Relaxed structures: C2/m Ni3Sn4(001) on Fm-3m Co2MnSn(110)

2 cells of Ni3Sn4(001) on 2 of Co2MnSn(110), with [010] along [1-10]; the film is strained by +3.9% and −2.2% in the plane and −0.8% along its normal. The learned potential PET-MAD placed the film on the substrate, for up to three pairs of terminations. DFT then relaxed up to 6 Å on each side of the interface, with the rest of the substrate held and the rest of the film rigid, and the same atoms of each slab alone.

The strained slab of C2/m Ni3Sn4(001) alone (18 Ni and 24 Sn atoms), relaxed in r2SCAN+rVV10:
42
Lattice="4.197 0 0 0 11.8709 0 0 0 26.88" pbc="T T F"
Sn 1.048 0.088 6.953
Sn 3.147 6.023 6.954
Ni 1.049 4.475 7.054
Ni 3.147 10.411 7.055
Sn 3.147 2.911 7.388
Sn 1.048 8.847 7.389
Ni 3.147 0.599 8.46
Ni 1.048 6.534 8.46
Sn 1.049 4.178 9.475
Sn 3.147 10.113 9.475
Sn 1.048 1.008 9.965
Sn 3.147 6.944 9.965
Ni 3.147 2.642 10.11
Ni 1.049 8.577 10.11
Ni 1.049 3.004 11.764
Ni 3.147 8.94 11.764
Sn 3.148 4.683 11.89
Sn 1.049 10.618 11.89
Sn 3.147 1.506 12.488
Sn 1.048 7.441 12.488
Ni 1.049 5.146 13.438
Ni 3.148 11.081 13.438
Sn 1.049 2.853 14.388
Sn 3.147 8.789 14.388
Sn 3.148 5.613 14.982
Sn 1.05 11.548 14.982
Ni 3.147 1.353 15.112
Ni 1.049 7.289 15.112
Ni 1.048 1.712 16.734
Ni 3.147 7.647 16.734
Sn 3.146 3.355 16.91
Sn 1.048 9.29 16.91
Sn 3.146 0.18 17.401
Sn 1.047 6.115 17.401
Ni 1.047 3.755 18.425
Ni 3.145 9.691 18.425
Sn 1.044 1.461 19.484
Sn 3.142 7.397 19.484
Ni 1.044 5.857 19.839
Ni 3.143 11.792 19.839
Sn 3.145 4.286 19.93
Sn 1.046 10.222 19.93
